Relaxed surfaces of MgSnZn (P63mc)

Miller indices refer to the conventional cell with roughly a = 4.5 Å, c = 7.4 Å. A slab's termination, or an adsorbate's site, needn't be the most stable one. Unless it was free, the lattice is the bulk crystal's, which may come from another functional.

A (0001) slab (4 Mg, 4 Sn and 4 Zn atoms), relaxed in r2SCAN with the first 4 atoms held:
12
Lattice="4.4642 0 0 -2.2321 3.8661 0 0 0 27.8704" pbc="T T F"
Sn 0 2.577 11.697
Mg 0 0 13.371
Zn 0 2.577 14.5
Sn 2.232 1.289 15.367
Zn 0 2.577 7.721
Sn 2.232 1.289 7.909
Mg 0 0 9.557
Zn 2.232 1.289 10.797
Mg 0 0 16.952
Zn 2.232 1.289 18.163
Sn 0 2.577 19.168
Mg 0 0 20.32

A (0001) slab (8 Mg, 8 Sn and 8 Zn atoms), relaxed in r2SCAN with the first 10 atoms held:
24
Lattice="4.4642 0 0 0 7.7322 0 0 0 28.9992" pbc="T T F"
Zn 2.232 1.289 11.959
Zn 0 5.155 11.959
Sn 0 2.577 12.826
Sn 2.232 6.443 12.826
Mg 0 0 14.5
Mg 2.232 3.866 14.5
Zn 0 2.577 15.628
Zn 2.232 6.443 15.628
Sn 2.232 1.289 16.496
Sn 0 5.155 16.496
Mg 0 7.515 7.731
Zn 0 2.42 8.187
Sn 0 4.884 8.94
Zn 2.232 6.265 9.003
Sn 2.232 1.225 9.078
Mg 2.232 3.837 10.794
Mg 0 7.729 10.935
Mg 2.232 3.924 18.205
Mg 0 0 18.392
Zn 0 5.17 19.298
Zn 2.232 1.323 19.405
Sn 0 2.582 20.312
Sn 2.232 6.502 20.297
Mg 2.232 3.961 21.44

A (10-12) slab (10 Mg, 10 Sn and 10 Zn atoms), relaxed in r2SCAN with the first 8 atoms held:
30
Lattice="4.4642 0 0 0 10.661 0 0 0 26.4829" pbc="T T F"
Sn 2.232 9.803 11.338
Zn 2.232 7.336 12.483
Sn 0 2.603 13.112
Zn 2.232 1.071 13.37
Mg 2.232 4.69 13.439
Mg 0 10.02 13.439
Sn 0 6.999 14
Zn 0 4.532 15.145
Sn 0 8.263 7.556
Zn 2.232 3.457 7.86
Mg 0 5.193 8.12
Mg 2.232 10.268 8.152
Zn 2.232 6.993 8.324
Sn 0 1.96 8.444
Zn 0 10.18 9.816
Sn 2.232 5.371 10.518
Mg 0 7.512 10.61
Mg 2.232 2.064 10.697
Zn 0 3.793 10.68
Sn 2.232 10.487 15.757
Mg 2.232 7.311 16.023
Zn 0 8.943 16.092
Mg 0 1.915 16.289
Sn 2.232 4.248 16.687
Zn 2.232 1.76 17.877
Zn 2.232 6.303 18.573
Sn 0 7.791 18.627
Mg 0 4.461 18.825
Mg 2.232 9.885 18.875
Sn 0 1.58 19.438

A (11-20) slab (10 Mg, 10 Sn and 10 Zn atoms), relaxed in r2SCAN:
30
Lattice="7.3396 0 0 0 7.7322 0 0 0 23.2484" pbc="T T F"
Sn 5.568 2.437 6.854
Sn 1.898 5.295 6.854
Mg 0.085 0.034 7.211
Zn 0.954 2.782 7.213
Zn 4.624 4.951 7.213
Mg 3.755 7.698 7.211
Sn 1.951 1.259 9.347
Zn 4.76 1.443 9.316
Mg 6.778 3.772 9.305
Mg 3.108 3.96 9.305
Zn 1.09 6.289 9.316
Sn 5.621 6.473 9.347
Mg 3.71 0.035 11.624
Sn 5.555 2.536 11.624
Zn 0.999 2.63 11.624
Zn 4.669 5.102 11.624
Sn 1.885 5.197 11.624
Mg 0.04 7.697 11.624
Sn 1.951 1.259 13.902
Zn 4.76 1.443 13.933
Mg 6.778 3.772 13.944
Mg 3.108 3.96 13.944
Zn 1.09 6.289 13.933
Sn 5.621 6.473 13.902
Mg 0.085 0.034 16.038
Zn 0.954 2.782 16.035
Zn 4.624 4.951 16.035
Mg 3.755 7.698 16.038
Sn 5.568 2.437 16.394
Sn 1.898 5.295 16.394

A (21-30) slab (14 Mg, 14 Sn and 14 Zn atoms), relaxed in r2SCAN:
42
Lattice="7.3396 0 0 0 11.8111 0 0 0 24.5487" pbc="T T F"
Sn 5.603 6.392 7.703
Sn 1.993 8.952 7.661
Mg 3.341 11.386 7.843
Zn 0.939 6.599 8.132
Zn 4.658 8.843 8.065
Mg 3.684 4.286 8.516
Mg 7.277 4.065 8.633
Sn 1.846 1.803 8.924
Zn 4.637 1.698 9.085
Zn 1.048 10.877 9.465
Sn 5.661 10.993 9.591
Mg 6.938 8.27 9.899
Mg 3.223 8.355 10.347
Zn 4.857 5.948 10.375
Sn 1.929 5.743 10.534
Sn 5.616 3.342 10.97
Zn 1.078 3.281 11.137
Mg 3.463 0.888 11.501
Mg 7.315 0.754 11.596
Sn 1.849 10.178 12.083
Zn 4.672 10.157 12.109
Zn 1.002 7.559 12.44
Sn 5.519 7.539 12.466
Mg 7.133 5.018 13.047
Mg 3.645 5.152 12.952
Zn 4.748 2.624 13.412
Sn 1.946 2.564 13.579
Sn 5.599 0.163 14.014
Mg 6.893 9.361 14.202
Zn 1.187 11.768 14.173
Mg 3.268 9.446 14.65
Sn 1.991 6.724 14.958
Zn 4.717 6.84 15.084
Zn 0.968 4.208 15.464
Sn 5.516 4.102 15.625
Mg 3.608 1.841 15.916
Mg 0.014 1.62 16.032
Zn 4.609 11.118 16.417
Zn 0.988 8.874 16.484
Mg 7.011 6.33 16.706
Sn 1.933 11.324 16.846
Sn 5.663 8.764 16.888

A (10-13) slab (24 Mg, 24 Sn and 24 Zn atoms), relaxed in r2SCAN with the first 28 atoms held:
72
Lattice="8.9284 0 0 2.2321 13.7255 0 0 0 26.76" pbc="T T F"
Sn 2.232 7.977 11.295
Sn 6.696 7.977 11.295
Mg 2.232 11.05 11.331
Mg 6.696 11.05 11.331
Sn 4.464 0.57 11.639
Sn 8.928 0.57 11.639
Zn 4.464 12.743 11.595
Zn 8.928 12.743 11.595
Zn 2.232 5.335 11.94
Zn 6.696 5.335 11.94
Mg 2.232 2.554 12.364
Mg 6.696 2.554 12.364
Sn 4.464 4.71 13.362
Sn 8.928 4.71 13.362
Mg 4.464 7.783 13.398
Mg 8.928 7.783 13.398
Zn 2.232 9.476 13.663
Zn 6.696 9.476 13.663
Sn 4.464 11.029 13.707
Sn 8.928 11.029 13.707
Zn 4.464 2.069 14.007
Zn 8.928 2.069 14.007
Mg 2.232 13.012 14.432
Mg 6.696 13.012 14.432
Sn 2.232 1.443 15.429
Sn 6.696 1.443 15.429
Mg 2.232 4.516 15.465
Mg 6.696 4.516 15.465
Sn 0.273 1.158 6.914
Sn 8.963 7.141 7.393
Sn 4.439 7.376 7.369
Mg 8.928 4.074 7.523
Zn 2.335 5.872 8.006
Zn 6.616 5.957 7.995
Zn 2.278 12.444 7.992
Mg 6.749 0.721 8.214
Mg 2.24 9.203 8.233
Mg 6.709 9.16 8.315
Zn 6.765 12.969 8.807
Mg 2.115 0.611 9.058
Sn 4.544 11.322 9.102
Sn 8.95 11.286 9.085
Zn 4.515 1.982 9.311
Sn 6.576 3.719 9.538
Zn 8.869 2.259 9.568
Sn 2.349 3.675 9.559
Zn 8.938 8.596 9.88
Zn 4.463 8.669 9.895
Mg 4.456 5.843 10.077
Mg 8.938 5.756 10.24
Zn 8.925 6.134 15.737
Zn 4.465 6.185 15.829
Sn 2.14 7.775 15.818
Sn 6.786 7.784 15.814
Zn 8.927 12.552 16.046
Zn 4.47 12.44 16.116
Mg 4.459 9.627 16.216
Mg 8.931 9.885 16.683
Mg 4.462 1.299 17.521
Mg 8.924 1.31 17.608
Sn 2.134 12.074 17.595
Sn 6.8 12.08 17.614
Zn 2.135 3.037 17.764
Zn 6.782 3.045 17.766
Sn 4.455 4.31 18.002
Sn 8.925 4.695 18.102
Zn 2.47 9.377 18.099
Zn 6.462 9.379 18.093
Mg 2.641 6.492 18.502
Mg 6.288 6.488 18.486
Mg 4.465 11.299 19.02
Sn 4.47 8.584 19.803

A (10-11) slab (20 Mg, 20 Sn and 20 Zn atoms), relaxed in r2SCAN with the first 30 atoms held:
60
Lattice="8.5906 0 0 -2.3198 8.6217 0 0 0 31.4669" pbc="T T F"
Sn 3.575 0.962 12.125
Sn 2.415 5.273 12.125
Mg 0.709 2.502 12.335
Mg -0.451 6.813 12.335
Sn 6.71 4.117 12.695
Sn 5.55 8.428 12.695
Zn 5.969 1.606 13.431
Zn 4.809 5.917 13.431
Zn 1.674 0.45 14.001
Mg 3.845 3.346 14.045
Zn 0.514 4.761 14.001
Mg 2.685 7.657 14.045
Sn 1.255 2.649 15.546
Sn 0.095 6.96 15.546
Mg 6.98 4.19 15.755
Mg 5.82 8.5 15.755
Sn 5.55 1.493 16.116
Sn 4.39 5.804 16.116
Zn 3.649 3.293 16.852
Zn 2.489 7.604 16.852
Zn 7.945 2.138 17.422
Zn 6.785 6.449 17.422
Mg 2.685 0.722 17.466
Mg 1.525 5.033 17.466
Sn 0.095 0.026 18.966
Sn -1.065 4.336 18.966
Mg 5.82 1.566 19.176
Mg 4.66 5.877 19.176
Sn 3.231 3.181 19.536
Sn 2.071 7.492 19.536
Mg 0.193 0.081 7.551
Zn 5.576 6.02 7.966
Sn 4.76 3.534 8.511
Sn 3.738 7.939 8.633
Mg 3.344 0.887 8.842
Mg 2.196 5.22 8.961
Sn 0.587 2.444 9.169
Sn -0.538 6.824 9.165
Zn 7.207 4.263 9.734
Zn 6.099 8.561 10.188
Mg 6.259 1.748 10.506
Zn 2.93 3.107 10.562
Zn 1.825 7.425 10.607
Mg 5.01 5.891 10.695
Zn 2.54 0.655 20.389
Zn 1.34 5.009 20.388
Mg 0.495 2.433 20.734
Zn 4.439 8.114 20.725
Mg -0.868 6.685 20.785
Zn 5.541 3.828 20.971
Sn 6.681 1.608 22.262
Sn 5.184 6.253 22.42
Mg 2.395 7.703 22.668
Sn 2.221 0.742 23.135
Sn 0.796 5.117 23.16
Zn 0.342 2.513 23.464
Zn -1.075 6.969 23.5
Zn 4.521 2.001 23.718
Mg 6.541 4.085 23.714
Mg 3.411 4.378 23.727

A (10-10) slab (8 Mg, 8 Sn and 8 Zn atoms), relaxed in r2SCAN:
24
Lattice="4.4642 0 0 0 7.3396 0 0 0 29.7844" pbc="T T F"
Mg 0 3.448 7.857
Sn 2.232 1.825 8.337
Zn 2.232 4.675 8.754
Zn 0 1.152 9.719
Sn 0 5.772 9.652
Mg 2.232 7.223 11
Mg 2.232 3.298 11.098
Zn 0 4.698 12.216
Sn 0 1.859 12.392
Zn 2.232 0.976 13.643
Sn 2.232 5.537 13.551
Mg 0 3.576 14.845
Mg 0 7.246 14.939
Zn 2.232 4.645 16.141
Sn 2.232 1.867 16.233
Sn 0 5.529 17.392
Zn 0 1.028 17.569
Mg 2.232 6.968 18.686
Mg 2.232 3.553 18.784
Sn 0 2.102 20.132
Zn 0 4.822 20.065
Zn 2.232 1.006 21.03
Sn 2.232 5.495 21.448
Mg 0 7.118 21.928

A (20-23) slab (14 Mg, 14 Sn and 14 Zn atoms), relaxed in r2SCAN with the first 17 atoms held:
42
Lattice="4.4642 0 0 2.2321 18.7083 0 0 0 25.5013" pbc="T T F"
Mg 2.232 3.265 10.758
Sn 4.464 14.585 11.49
Mg 2.232 16.697 11.516
Sn 2.232 0.354 11.742
Zn 2.232 8.628 11.71
Zn 2.232 13.105 11.963
Mg 4.464 11.42 12.274
Sn 4.464 4.032 13.006
Mg 2.232 6.144 13.033
Zn 4.464 16.783 13.227
Sn 4.464 8.509 13.259
Zn 2.232 2.552 13.48
Mg 4.464 0.868 13.791
Sn 2.232 12.188 14.523
Mg 4.464 14.3 14.549
Zn 4.464 6.231 14.744
Sn 2.232 16.665 14.776
Zn 2.23 2.475 7.591
Sn 2.233 16.71 8.317
Mg 4.464 18.545 8.539
Sn 4.462 2.736 8.767
Zn 4.465 15.352 8.839
Zn 4.466 12.195 9.133
Mg 2.233 13.837 9.234
Sn 2.23 6.516 9.91
Mg 4.463 8.545 9.99
Sn 2.231 10.891 10.018
Zn 4.464 0.413 10.163
Zn 4.461 5.091 10.381
Mg 2.232 9.002 15.097
Zn 4.464 10.72 15.129
Mg 4.479 3.621 16.038
Sn 2.244 1.679 16.17
Zn 2.232 14.392 16.204
Sn 2.234 5.977 16.437
Zn 4.475 0.218 16.471
Mg 4.473 17.281 16.926
Mg 4.465 7.666 17.208
Sn 4.464 14.563 17.828
Zn 2.233 9.116 17.924
Sn 4.465 10.503 17.891
Mg 2.231 12.472 18.027

A (11-21) slab (10 Mg, 10 Sn and 10 Zn atoms), relaxed in r2SCAN with the first 12 atoms held:
30
Lattice="7.7322 0 0 3.8661 7.6715 0 0 0 24.6692" pbc="T T F"
Zn 9.021 7.334 10.363
Sn 2.577 0.492 10.616
Mg 7.732 2.093 11.103
Zn 2.577 3.173 11.431
Sn 5.155 4.003 11.683
Mg 7.732 5.604 12.17
Zn 5.155 6.684 12.499
Sn 10.31 7.514 12.751
Mg 3.866 1.444 13.238
Zn 6.443 2.524 13.567
Sn 9.021 3.354 13.819
Mg 3.866 4.955 14.306
Sn 5.039 5.513 7.238
Zn 10.268 6.314 7.7
Mg 7.505 6.961 7.997
Sn 6.141 1.31 8.345
Zn 0.904 0.318 8.381
Mg 3.772 3.072 8.834
Zn 6.337 4.045 9.17
Sn 8.942 4.605 9.445
Mg 3.834 6.1 10.183
Zn 9.054 6.061 14.693
Sn 6.413 6.931 14.961
Mg 7.459 0.66 15.667
Zn 2.498 1.952 15.78
Sn 5.231 2.874 16.033
Mg 7.976 4.13 16.509
Zn 5.034 5.445 16.736
Mg 4.475 0.287 16.954
Sn 10.218 5.931 17.24

A (11-23) slab (14 Mg, 14 Sn and 14 Zn atoms), relaxed in r2SCAN with the first 15 atoms held:
42
Lattice="7.7322 0 0 3.8661 9.9353 0 0 0 25.6228" pbc="T T F"
Sn 10.31 6.805 11.043
Zn 2.577 0.444 11.282
Mg 3.866 3.826 11.346
Sn 5.155 1.085 11.867
Zn 9.021 4.66 12.107
Mg 7.732 8.041 12.17
Sn 6.443 5.301 12.692
Zn 10.31 8.875 12.931
Mg 7.732 2.321 12.995
Sn 5.155 9.516 13.516
Zn 5.155 3.155 13.756
Mg 3.866 6.537 13.819
Sn 2.577 3.796 14.34
Mg 3.866 0.817 14.644
Zn 6.443 7.371 14.58
Mg 7.845 2.859 7.549
Sn 10.21 9.878 7.703
Zn 1.297 0.289 7.858
Mg 4.082 7.297 8.189
Zn 2.297 4.878 8.283
Sn 5.069 4.213 8.404
Mg 3.704 1.481 8.613
Zn 9.127 7.462 8.59
Sn 6.656 8.335 9.27
Mg 7.605 5.319 9.63
Zn 6.286 2.03 9.687
Sn 1.254 2.621 10.24
Zn 5.17 6.228 10.494
Mg 3.782 9.594 10.517
Mg 7.845 5.153 15.343
Sn 9.091 8.103 15.264
Zn 1.314 1.6 15.369
Sn 6.538 2.339 16.064
Zn 2.54 5.874 16.288
Sn 5.035 6.583 16.886
Mg 4.047 3.61 17
Mg 3.935 9.503 16.986
Zn 5.05 0.414 17.127
Mg 7.02 8.45 17.359
Zn 6.62 4.564 17.678
Sn 2.462 1.284 17.826
Sn 9.15 4.449 18.336

A (11-22) slab (12 Mg, 12 Sn and 12 Zn atoms), relaxed in r2SCAN with the first 14 atoms held:
36
Lattice="7.7322 0 0 0 8.5906 0 0 0 25.7622" pbc="T T F"
Mg 0 0.709 10.974
Mg 3.866 5.005 10.974
Zn 2.577 1.674 11.561
Zn 1.289 5.969 11.561
Sn 5.155 2.415 12.011
Sn 6.443 6.71 12.011
Mg 0 3.845 12.881
Mg 3.866 8.14 12.881
Zn 6.443 0.514 13.468
Zn 5.155 4.809 13.468
Sn 1.289 1.255 13.919
Sn 2.577 5.55 13.919
Mg 3.866 2.685 14.788
Mg 0 6.98 14.788
Mg 7.665 3.228 7.376
Zn 2.721 3.415 7.839
Sn 6.788 0.353 8.044
Sn 5.14 4.575 8.119
Zn 1.651 1.122 8.261
Mg 4.324 1.464 8.973
Mg 0.138 6.303 8.996
Zn 5.217 7.077 9.449
Zn 6.482 2.916 9.82
Sn 2.661 7.837 10.056
Sn 1.29 3.664 10.182
Zn 1.316 3.63 15.377
Zn 2.548 7.921 15.414
Sn 6.472 4.348 15.919
Sn 5.196 0.123 15.97
Mg 0.14 1.515 16.834
Mg 3.853 5.79 16.76
Zn 6.531 6.73 17.221
Zn 4.92 2.667 17.272
Sn 1.283 7.25 17.808
Sn 2.36 3.563 17.899
Mg 3.065 0.779 17.963
